Relaxed structures: P6/mmm YCu5(0001) on Cmcm HfSi2(010)

3 cells of YCu5(0001) on 5 of HfSi2(010), with [11-20] along [101]; the film is strained by +3.2% and −0.7% in the plane and −0.7% along its normal. The learned potential PET-MAD placed the film on the substrate, for up to three pairs of terminations. DFT then relaxed up to 6 Å on each side of the interface, with the rest of the substrate held and the rest of the film rigid, and the same atoms of each slab alone.

The interface (45 Cu, 20 Hf, 40 Si and 9 Y atoms), relaxed in r2SCAN+rVV10:
114
Lattice="3.6382 3.6495 0 -10.9147 7.299 0 0 0 38.4" pbc="T T F"
Si -0.911 1.825 6.844
Si -4.549 5.474 6.844
Si -0.911 5.474 6.844
Si -8.187 9.124 6.844
Si -4.549 9.124 6.844
Hf -2.731 3.649 7.547
Hf 0.907 3.649 7.547
Hf -10.008 7.299 7.547
Hf -6.369 7.299 7.547
Hf -2.731 7.299 7.547
Si -2.73 1.827 9.615
Si 0.908 1.827 9.615
Si -4.551 3.652 9.62
Si -0.913 3.652 9.62
Si 2.725 3.652 9.62
Si -6.368 5.477 9.615
Si -2.73 5.477 9.615
Si -8.19 7.302 9.62
Si -4.551 7.302 9.62
Si -6.368 9.126 9.615
Hf -0.91 1.825 11.73
Hf -8.186 5.474 11.73
Hf -4.548 5.474 11.73
Hf -0.91 5.474 11.73
Hf -8.186 9.124 11.73
Si -2.729 3.65 12.488
Si 0.91 3.65 12.488
Si -10.005 7.299 12.488
Si -6.367 7.299 12.488
Si -2.729 7.299 12.488
Si -4.548 3.65 14.041
Si -0.91 3.65 14.041
Si 2.729 3.65 14.041
Si -8.186 7.299 14.041
Si -4.548 7.299 14.041
Hf -2.729 1.825 14.799
Hf 0.91 1.825 14.799
Hf -6.367 5.474 14.799
Hf -2.729 5.474 14.799
Hf -6.367 9.124 14.799
Si -0.908 1.818 16.907
Si 0.916 3.646 16.895
Si -2.742 3.652 16.921
Si -4.551 5.475 16.947
Si -0.912 5.482 16.919
Si -10.015 7.307 16.901
Si -6.359 7.303 16.926
Si -2.733 7.299 16.95
Si -8.191 9.133 16.912
Si -4.55 9.123 16.927
Hf -0.859 3.646 18.96
Hf 2.724 3.655 19
Hf -8.243 7.319 18.98
Hf -4.538 3.667 19.061
Hf -4.569 7.28 19.065
Si 0.907 5.456 19.717
Si -6.374 9.152 19.754
Si -2.615 5.423 19.933
Si -6.49 5.518 19.907
Si 0.896 1.845 20.024
Cu 1.26 3.647 21.459
Cu -0.698 5.462 21.489
Cu -10.432 7.379 21.473
Cu -4.794 9.235 21.51
Cu -3.674 4.47 21.733
Cu -5.606 6.598 21.728
Y -1.419 2.584 22.064
Y -7.791 8.49 22.094
Y -2.789 7.322 22.164
Cu 2.672 3.709 23.602
Cu 0.279 4.364 23.65
Cu 0.849 1.882 23.667
Cu -3.979 3.089 23.724
Cu -2.16 4.94 23.709
Cu -7.054 6.102 23.72
Cu -9.486 6.69 23.667
Cu -5.237 7.963 23.731
Cu -4.617 5.525 23.777
Cu 0.431 0.432 25.652
Cu 1.266 3.33 25.65
Cu -3.579 4.507 25.701
Cu -0.745 5.316 25.689
Cu -8.471 5.739 25.697
Cu -5.635 6.552 25.707
Y -1.547 2.49 25.779
Y -2.787 7.354 25.829
Y -7.669 8.569 25.79
Cu 0.848 1.879 27.694
Cu -4.003 3.095 27.694
Cu 2.669 3.704 27.694
Cu 0.244 4.313 27.687
Cu -2.182 4.92 27.694
Cu -4.607 5.529 27.687
Cu -7.033 6.137 27.694
Cu -9.458 6.746 27.687
Cu -5.216 7.961 27.694
Y -1.577 2.486 29.73
Cu 1.238 3.318 29.66
Cu -3.613 4.534 29.66
Cu -0.752 5.307 29.66
Cu -8.464 5.75 29.66
Cu -5.603 6.523 29.66
Y -2.79 7.352 29.73
Cu -10.454 7.74 29.66
Y -7.641 8.568 29.73
Cu 0.844 1.878 31.568
Cu -4.007 3.094 31.568
Cu 2.667 3.699 31.571
Cu 0.241 4.312 31.61
Cu -2.184 4.916 31.571
Cu -4.61 5.528 31.61
Cu -7.035 6.132 31.571
Cu -9.461 6.745 31.61
Cu -5.22 7.96 31.568

The strained slab of P6/mmm YCu5(0001) alone (45 Cu and 9 Y atoms), relaxed in r2SCAN+rVV10:
54
Lattice="3.6382 3.6495 0 -10.9147 7.299 0 0 0 23.04" pbc="T T F"
Cu 1.208 3.343 6.578
Cu -3.646 4.557 6.578
Cu -0.759 5.307 6.578
Cu -8.499 5.771 6.578
Cu -5.611 6.523 6.578
Cu -10.466 7.735 6.578
Y -1.595 2.5 6.728
Y -2.809 7.364 6.729
Y -7.663 8.578 6.729
Cu 0.828 1.89 8.556
Cu -4.022 3.106 8.557
Cu 2.648 3.714 8.558
Cu 0.222 4.323 8.574
Cu -2.203 4.931 8.557
Cu -4.629 5.539 8.574
Cu -7.055 6.147 8.556
Cu -9.48 6.755 8.574
Cu -5.236 7.972 8.558
Y -1.597 2.497 10.539
Y -2.81 7.364 10.539
Y -7.66 8.581 10.539
Cu 0.428 0.468 10.559
Cu 1.23 3.311 10.559
Cu -3.621 4.528 10.559
Cu -0.786 5.333 10.559
Cu -8.471 5.745 10.559
Cu -5.637 6.55 10.559
Cu 0.828 1.889 12.543
Cu -4.023 3.106 12.543
Cu 2.648 3.714 12.542
Cu 0.224 4.323 12.536
Cu -2.203 4.931 12.542
Cu -4.627 5.54 12.536
Cu -7.054 6.147 12.542
Cu -9.478 6.756 12.536
Cu -5.236 7.972 12.543
Cu 0.44 0.451 14.509
Cu 1.217 3.328 14.509
Cu -3.634 4.545 14.509
Cu -0.773 5.317 14.509
Cu -8.485 5.761 14.509
Cu -5.623 6.534 14.509
Y -1.597 2.496 14.579
Y -2.81 7.362 14.579
Y -7.661 8.579 14.579
Cu 0.824 1.888 16.416
Cu -4.027 3.105 16.416
Cu 2.647 3.71 16.42
Cu -2.204 4.926 16.42
Cu -7.055 6.143 16.42
Cu -5.24 7.971 16.416
Cu 0.221 4.322 16.459
Cu -4.63 5.539 16.459
Cu -9.481 6.755 16.459

The interface (45 Cu, 20 Hf, 40 Si and 9 Y atoms), relaxed in r2SCAN+rVV10:
114
Lattice="3.6382 3.6495 0 -10.9147 7.299 0 0 0 38.4" pbc="T T F"
Hf -4.551 3.647 7.174
Hf -0.913 3.647 7.174
Hf 2.725 3.647 7.174
Hf -8.189 7.297 7.174
Hf -4.551 7.297 7.174
Si 0.906 1.823 7.38
Si -6.37 5.472 7.38
Si -2.732 5.472 7.38
Si 0.907 5.472 7.38
Si -6.37 9.122 7.38
Si -0.91 1.821 9.167
Si -4.549 5.471 9.167
Si -0.91 5.471 9.167
Si -8.187 9.12 9.167
Si -4.549 9.12 9.167
Hf -2.729 3.647 10.01
Hf 0.909 3.647 10.01
Hf -10.005 7.296 10.01
Hf -6.367 7.296 10.01
Hf -2.729 7.296 10.01
Si -2.729 1.825 12.083
Si 0.91 1.825 12.083
Si -4.548 3.65 12.085
Si -0.91 3.65 12.085
Si 2.729 3.65 12.085
Si -6.367 5.474 12.083
Si -2.729 5.474 12.083
Si -8.186 7.299 12.085
Si -4.548 7.299 12.085
Si -6.367 9.124 12.083
Hf -0.91 1.825 14.185
Hf -8.186 5.474 14.185
Hf -4.548 5.474 14.185
Hf -0.91 5.474 14.185
Hf -8.186 9.124 14.185
Si 0.91 3.65 14.875
Si -2.733 3.651 14.894
Si -10 7.297 14.894
Si -6.36 7.29 14.945
Si -2.735 7.308 14.945
Si 2.738 3.636 16.459
Si -4.544 3.66 16.493
Si -0.916 3.662 16.459
Si -8.188 7.289 16.493
Si -4.547 7.299 16.542
Hf -2.706 1.809 17.18
Hf 0.89 1.84 17.181
Hf -2.725 5.475 17.224
Hf -6.367 9.123 17.224
Hf -6.365 5.474 17.421
Si -2.662 3.58 19.233
Si -0.838 5.404 19.235
Si -10.068 7.367 19.234
Si -8.253 9.193 19.235
Si -0.908 1.825 19.415
Si 0.911 3.649 19.408
Si -2.602 7.155 19.447
Si -6.488 7.443 19.447
Si -4.399 5.348 19.453
Si -8.33 5.6 19.452
Cu -4.292 3.384 21.077
Cu -8.434 7.559 21.076
Cu 0.552 2.196 21.342
Cu 1.281 5.093 21.345
Cu -3.587 6.344 21.42
Cu -5.495 8.248 21.42
Y -6.362 5.472 21.702
Y -1.451 4.188 21.79
Y -7.631 10.4 21.793
Cu -0.902 1.82 23.449
Cu -3.343 2.442 23.363
Cu -3.934 4.843 23.393
Cu -8.787 6.096 23.395
Cu -2.094 6.688 23.389
Cu -6.988 7.902 23.389
Cu -9.377 8.498 23.363
Cu 0.916 3.645 23.454
Cu -4.541 7.295 23.462
Cu 0.536 2.205 25.403
Cu -4.328 3.43 25.394
Cu 1.299 5.084 25.403
Cu -3.527 6.282 25.4
Cu -8.39 7.509 25.395
Cu -5.555 8.304 25.401
Y -1.507 4.249 25.52
Y -6.36 5.468 25.528
Y -7.573 10.34 25.521
Cu -0.902 1.819 27.414
Cu -3.326 2.428 27.407
Cu 0.916 3.644 27.414
Cu -3.935 4.86 27.414
Cu -8.786 6.077 27.414
Cu -2.115 6.685 27.414
Cu -4.539 7.294 27.407
Cu -6.965 7.902 27.414
Cu -9.39 8.511 27.407
Cu 0.528 2.206 29.38
Cu -4.323 3.422 29.38
Y -1.509 4.251 29.45
Cu 1.305 5.083 29.38
Y -6.36 5.467 29.45
Cu -3.546 6.299 29.38
Cu -8.396 7.516 29.38
Cu -5.535 8.288 29.38
Y -7.573 10.333 29.45
Cu -0.903 1.815 31.291
Cu -3.329 2.427 31.33
Cu 0.912 3.643 31.288
Cu -3.939 4.859 31.288
Cu -8.79 6.076 31.288
Cu -2.116 6.681 31.291
Cu -4.542 7.293 31.33
Cu -6.967 7.897 31.291
Cu -9.393 8.51 31.33

The interface (45 Cu, 20 Hf, 40 Si and 9 Y atoms), relaxed in r2SCAN+rVV10:
114
Lattice="3.6382 3.6495 0 -10.9147 7.299 0 0 0 38.4" pbc="T T F"
Si -0.911 1.825 6.924
Si -4.549 5.474 6.924
Si -0.911 5.474 6.924
Si -8.187 9.124 6.924
Si -4.549 9.124 6.924
Hf -2.731 3.649 7.627
Hf 0.907 3.649 7.627
Hf -10.008 7.299 7.627
Hf -6.369 7.299 7.627
Hf -2.731 7.299 7.627
Si -2.73 1.827 9.695
Si 0.908 1.827 9.695
Si -4.551 3.652 9.7
Si -0.913 3.652 9.7
Si 2.725 3.652 9.7
Si -6.368 5.477 9.695
Si -2.73 5.477 9.695
Si -8.19 7.302 9.7
Si -4.551 7.302 9.7
Si -6.368 9.126 9.695
Hf -0.91 1.825 11.81
Hf -8.186 5.474 11.81
Hf -4.548 5.474 11.81
Hf -0.91 5.474 11.81
Hf -8.186 9.124 11.81
Si -2.729 3.65 12.568
Si 0.91 3.65 12.568
Si -10.005 7.299 12.568
Si -6.367 7.299 12.568
Si -2.729 7.299 12.568
Si -4.548 3.65 14.121
Si -0.91 3.65 14.121
Si 2.729 3.65 14.121
Si -8.186 7.299 14.121
Si -4.548 7.299 14.121
Hf -2.729 1.825 14.879
Hf 0.91 1.825 14.879
Hf -6.367 5.474 14.879
Hf -2.729 5.474 14.879
Hf -6.367 9.124 14.879
Si -0.912 1.844 16.986
Si -2.743 3.654 17.024
Si 0.89 3.653 16.982
Si -4.543 5.458 17.029
Si -0.915 5.49 17.028
Si -10.005 7.299 16.974
Si -6.347 7.296 16.982
Si -2.714 7.295 17.024
Si -8.186 9.124 16.98
Si -4.545 9.105 16.986
Hf 2.701 3.676 19.029
Hf -8.159 7.272 19.029
Hf -0.9 3.649 19.105
Hf -4.556 7.302 19.106
Hf -4.55 3.647 19.203
Si 0.975 1.756 19.709
Si -6.433 9.192 19.708
Si 0.945 5.449 19.887
Si -6.398 5.503 19.887
Si -2.733 5.47 20.542
Cu -9.999 7.303 21.406
Cu -8.182 9.13 21.403
Cu 0.195 2.582 21.64
Cu -2.223 3.253 21.628
Cu -0.514 4.996 21.622
Cu -4.951 5.98 21.628
Cu -3.21 7.691 21.623
Cu -5.622 8.4 21.64
Cu -4.53 3.669 21.925
Y 2.131 4.275 23.241
Y -7.568 6.697 23.241
Cu 1.328 1.431 23.497
Cu -6.768 9.537 23.497
Cu -0.715 3.476 23.643
Cu -4.722 7.497 23.643
Cu -3.454 2.565 23.712
Cu -5.632 4.746 23.713
Y -2.722 5.482 23.67
Cu 0.329 2.418 25.548
Cu -9.997 7.309 25.51
Cu -5.771 8.548 25.549
Cu -8.178 9.133 25.516
Cu -2.091 3.038 25.626
Cu -4.54 3.658 25.607
Cu -0.281 4.85 25.629
Cu -5.161 6.116 25.626
Cu -3.351 7.929 25.629
Y 2.13 4.266 27.512
Y -2.721 5.483 27.512
Y -7.572 6.699 27.512
Cu 1.314 1.438 27.572
Cu -3.537 2.654 27.572
Cu -0.692 3.447 27.571
Cu -5.543 4.663 27.571
Cu -4.75 7.52 27.572
Cu -6.756 9.529 27.571
Cu 0.311 2.443 29.552
Cu -2.115 3.051 29.556
Cu -4.54 3.66 29.552
Cu -0.297 4.875 29.556
Cu -5.148 6.092 29.556
Cu -9.999 7.308 29.556
Cu -3.328 7.917 29.556
Cu -5.753 8.526 29.552
Cu -8.179 9.133 29.556
Y 2.127 4.265 31.305
Y -2.724 5.482 31.305
Y -7.575 6.698 31.305
Cu 1.297 1.455 31.551
Cu -3.554 2.672 31.551
Cu -0.678 3.428 31.553
Cu -5.529 4.644 31.553
Cu -4.767 7.538 31.551
Cu -6.742 9.51 31.553

The strained slab of P6/mmm YCu5(0001) alone (45 Cu and 9 Y atoms), relaxed in r2SCAN+rVV10:
54
Lattice="3.6382 3.6495 0 -10.9147 7.299 0 0 0 23.04" pbc="T T F"
Cu 0.309 2.443 6.567
Cu -2.116 3.052 6.592
Cu -4.542 3.659 6.567
Cu -0.296 4.876 6.591
Cu -5.148 6.092 6.591
Cu -9.999 7.308 6.591
Cu -3.329 7.917 6.592
Cu -5.754 8.525 6.567
Cu -8.18 9.133 6.592
Y 2.129 4.267 8.389
Y -2.721 5.485 8.389
Y -7.575 6.7 8.389
Cu 1.31 1.441 8.514
Cu -3.539 2.659 8.514
Cu -0.691 3.444 8.514
Cu -5.541 4.662 8.514
Cu -4.754 7.523 8.514
Cu -6.756 9.526 8.514
Cu 0.31 2.443 10.492
Cu -2.115 3.051 10.484
Cu -4.541 3.659 10.492
Cu -0.296 4.876 10.483
Cu -5.147 6.093 10.484
Cu -9.998 7.309 10.483
Cu -3.328 7.917 10.483
Cu -5.753 8.526 10.492
Cu -8.179 9.133 10.484
Y 2.13 4.267 12.417
Y -2.721 5.484 12.417
Y -7.572 6.7 12.417
Cu 1.314 1.439 12.476
Cu -3.537 2.655 12.476
Cu -0.692 3.448 12.476
Cu -5.543 4.664 12.476
Cu -4.75 7.521 12.476
Cu -6.756 9.53 12.476
Cu 0.311 2.444 14.457
Cu -2.115 3.052 14.461
Cu -4.54 3.661 14.457
Cu -0.297 4.876 14.461
Cu -5.148 6.093 14.461
Cu -9.999 7.309 14.461
Cu -3.328 7.918 14.461
Cu -5.753 8.527 14.457
Cu -8.179 9.134 14.461
Y 2.127 4.266 16.209
Y -2.724 5.483 16.209
Y -7.575 6.699 16.209
Cu 1.297 1.456 16.456
Cu -3.554 2.673 16.456
Cu -0.678 3.429 16.458
Cu -5.529 4.645 16.458
Cu -4.767 7.539 16.456
Cu -6.742 9.511 16.458
